Relaxed structures: Fm-3m Au(111) on P21/c TaON(100)

10 cells of Au(111) on 3 of TaON(100), with [1-21] along [001]; the film is strained by +3.8% and +2.7% in the plane and −4.2% along its normal. The learned potential PET-MAD placed the film on the substrate, for up to three pairs of terminations. DFT then relaxed up to 6 Å on each side of the interface, with the rest of the substrate held and the rest of the film rigid, and the same atoms of each slab alone.

The interface (Au50N48O48Ta48), relaxed in r2SCAN+rVV10:
194
Lattice="0 5.1739 0 -15.094 0 0 0 0 43.2" pbc="T T F"
O -13.925 0.209 6.51
O -8.894 0.209 6.51
O -3.862 0.209 6.51
O -13.745 2.797 6.509
O -8.714 2.797 6.509
O -3.683 2.797 6.509
Ta -12.937 1.401 7.651
Ta -7.905 1.401 7.651
Ta -2.874 1.401 7.651
Ta -14.736 3.987 7.655
Ta -9.705 3.987 7.655
Ta -4.674 3.987 7.655
N -11.327 0.172 8.242
N -6.296 0.172 8.242
N -1.264 0.172 8.242
N -11.315 2.757 8.245
N -6.283 2.757 8.245
N -1.252 2.757 8.245
N -13.799 0.059 8.996
N -8.768 0.059 8.996
N -3.737 0.059 8.996
N -13.874 2.645 8.997
N -8.843 2.645 8.997
N -3.812 2.645 8.997
Ta -10.34 1.399 9.611
Ta -5.309 1.399 9.611
Ta -0.277 1.399 9.611
Ta -12.301 3.986 9.609
Ta -7.27 3.986 9.609
Ta -2.238 3.986 9.609
O -11.699 2.288 10.737
O -6.667 2.288 10.737
O -1.636 2.288 10.737
O -10.943 4.875 10.736
O -5.911 4.875 10.736
O -0.88 4.875 10.736
O -14.236 1.373 11.39
O -9.205 1.373 11.39
O -4.174 1.373 11.39
O -13.435 3.96 11.389
O -8.403 3.96 11.389
O -3.372 3.96 11.389
Ta -12.803 2.242 12.494
Ta -7.772 2.242 12.494
Ta -2.74 2.242 12.494
Ta -14.869 4.829 12.494
Ta -9.838 4.829 12.494
Ta -4.807 4.829 12.494
N -11.352 0.995 13.225
N -6.321 0.995 13.225
N -1.29 0.995 13.225
N -11.289 3.582 13.225
N -6.257 3.582 13.225
N -1.226 3.582 13.225
N -13.804 0.886 13.784
N -8.773 0.886 13.784
N -3.742 0.886 13.784
N -13.868 3.473 13.784
N -8.837 3.473 13.784
N -3.805 3.473 13.784
Ta -10.287 2.226 14.515
Ta -5.256 2.226 14.515
Ta -0.225 2.226 14.515
Ta -12.354 4.813 14.515
Ta -7.322 4.813 14.515
Ta -2.291 4.813 14.515
O -10.926 0.496 15.64
O -5.895 0.496 15.64
O -0.864 0.496 15.64
O -11.715 3.083 15.64
O -6.683 3.083 15.64
O -1.652 3.083 15.64
O -14.23 2.208 16.258
O -9.199 2.208 16.258
O -4.168 2.208 16.258
O -13.442 4.795 16.258
O -8.411 4.795 16.258
O -3.379 4.795 16.258
Ta -14.869 0.478 17.382
Ta -9.838 0.478 17.382
Ta -4.807 0.478 17.382
Ta -12.803 3.065 17.382
Ta -7.772 3.065 17.382
Ta -2.74 3.065 17.382
N -11.352 1.818 18.113
N -6.321 1.818 18.113
N -1.29 1.818 18.113
N -11.289 4.405 18.113
N -6.257 4.405 18.113
N -1.226 4.405 18.113
N -13.804 1.709 18.672
N -8.773 1.709 18.672
N -3.742 1.709 18.672
N -13.868 4.296 18.672
N -8.837 4.296 18.672
N -3.805 4.296 18.672
Ta -12.354 0.463 19.404
Ta -7.322 0.463 19.404
Ta -2.291 0.463 19.404
Ta -10.287 3.049 19.404
Ta -5.256 3.049 19.404
Ta -0.225 3.049 19.404
O -10.915 1.318 20.512
O -5.891 1.33 20.524
O -0.859 1.326 20.521
O -11.725 3.905 20.513
O -6.686 3.914 20.522
O -1.655 3.917 20.524
O -13.46 0.438 21.152
O -8.413 0.439 21.156
O -3.393 0.447 21.159
O -14.227 3.026 21.155
O -9.18 3.026 21.153
O -4.154 3.034 21.16
Ta -14.851 1.317 22.281
Ta -9.801 1.315 22.265
Ta -4.769 1.337 22.291
Ta -12.837 3.901 22.264
Ta -7.788 3.905 22.282
Ta -2.777 3.924 22.291
N -11.294 0.057 22.886
N -6.251 0.073 22.927
N -1.238 0.08 22.929
N -11.345 2.644 22.886
N -6.306 2.668 22.93
N -1.294 2.658 22.925
N -3.792 0.005 23.647
N -13.808 2.565 23.625
N -8.793 2.568 23.63
N -3.752 2.591 23.647
N -13.846 5.154 23.629
N -8.831 5.154 23.627
Ta -12.254 1.329 24.214
Ta -7.242 1.343 24.233
Ta -10.385 3.917 24.215
Ta -0.302 3.926 24.231
Ta -2.204 1.376 24.297
Ta -5.338 3.964 24.298
O -11.232 2.495 25.371
O -6.18 2.455 25.384
O -1.021 2.455 25.397
O -6.521 5.044 25.398
O -1.358 5.042 25.383
O -11.409 5.082 25.373
Au -3.362 1.891 27.126
Au -4.126 4.479 27.11
Au -9.006 2.522 27.392
Au -13.565 5.12 27.394
Au -14.874 2.552 27.452
Au -7.677 5.131 27.475
Au -12.069 2.52 27.569
Au -6.118 2.518 27.627
Au -10.48 5.101 27.555
Au -1.347 5.113 27.624
Au -5.93 0.633 29.675
Au -12.046 0.714 29.747
Au -3.028 0.688 29.709
Au -1.53 3.219 29.668
Au -4.431 3.279 29.707
Au -15.034 0.767 29.779
Au -8.996 0.78 29.758
Au -10.508 3.306 29.752
Au -7.524 3.349 29.781
Au -13.567 3.367 29.756
Au -13.542 1.575 31.991
Au -10.523 1.575 31.991
Au -7.504 1.575 31.991
Au -4.486 1.575 31.991
Au -1.467 1.575 31.991
Au -15.052 4.162 31.991
Au -12.033 4.162 31.991
Au -9.014 4.162 31.991
Au -5.995 4.162 31.991
Au -2.976 4.162 31.991
Au -15.052 2.435 34.258
Au -12.033 2.435 34.258
Au -9.014 2.435 34.258
Au -5.995 2.435 34.258
Au -2.977 2.435 34.258
Au -13.543 5.022 34.258
Au -10.524 5.022 34.258
Au -7.505 5.022 34.258
Au -4.486 5.022 34.258
Au -1.467 5.022 34.258
Au -15.051 0.705 36.568
Au -12.032 0.705 36.568
Au -9.014 0.705 36.568
Au -5.995 0.705 36.568
Au -2.976 0.705 36.568
Au -13.542 3.292 36.568
Au -10.523 3.292 36.568
Au -7.504 3.292 36.568
Au -4.485 3.292 36.568
Au -1.467 3.292 36.568

The strained slab of Fm-3m Au(111) alone (Au50), relaxed in r2SCAN+rVV10:
50
Lattice="0 5.1739 0 -15.094 0 0 0 0 22.4" pbc="T T F"
Au -15.034 2.519 6.67
Au -12.015 2.519 6.67
Au -8.997 2.519 6.67
Au -5.978 2.519 6.67
Au -2.959 2.519 6.67
Au -13.525 5.106 6.67
Au -10.506 5.106 6.67
Au -7.487 5.106 6.67
Au -4.468 5.106 6.67
Au -1.45 5.106 6.67
Au -15.034 0.777 8.943
Au -12.016 0.777 8.943
Au -8.997 0.777 8.943
Au -5.978 0.777 8.943
Au -2.959 0.777 8.943
Au -13.525 3.364 8.943
Au -10.506 3.364 8.943
Au -7.487 3.364 8.943
Au -4.469 3.364 8.943
Au -1.45 3.364 8.943
Au -13.525 1.635 11.198
Au -10.506 1.635 11.198
Au -7.487 1.635 11.198
Au -4.468 1.635 11.198
Au -1.45 1.635 11.198
Au -15.034 4.222 11.198
Au -12.015 4.222 11.198
Au -8.996 4.222 11.198
Au -5.978 4.222 11.198
Au -2.959 4.222 11.198
Au -15.034 2.496 13.464
Au -12.016 2.496 13.464
Au -8.997 2.496 13.464
Au -5.978 2.496 13.464
Au -2.959 2.496 13.464
Au -13.525 5.083 13.464
Au -10.506 5.083 13.464
Au -7.487 5.083 13.464
Au -4.469 5.083 13.464
Au -1.45 5.083 13.464
Au -15.034 0.765 15.775
Au -12.015 0.765 15.775
Au -8.996 0.765 15.775
Au -5.977 0.765 15.775
Au -2.959 0.765 15.775
Au -13.524 3.352 15.775
Au -10.506 3.352 15.775
Au -7.487 3.352 15.775
Au -4.468 3.352 15.775
Au -1.449 3.352 15.775
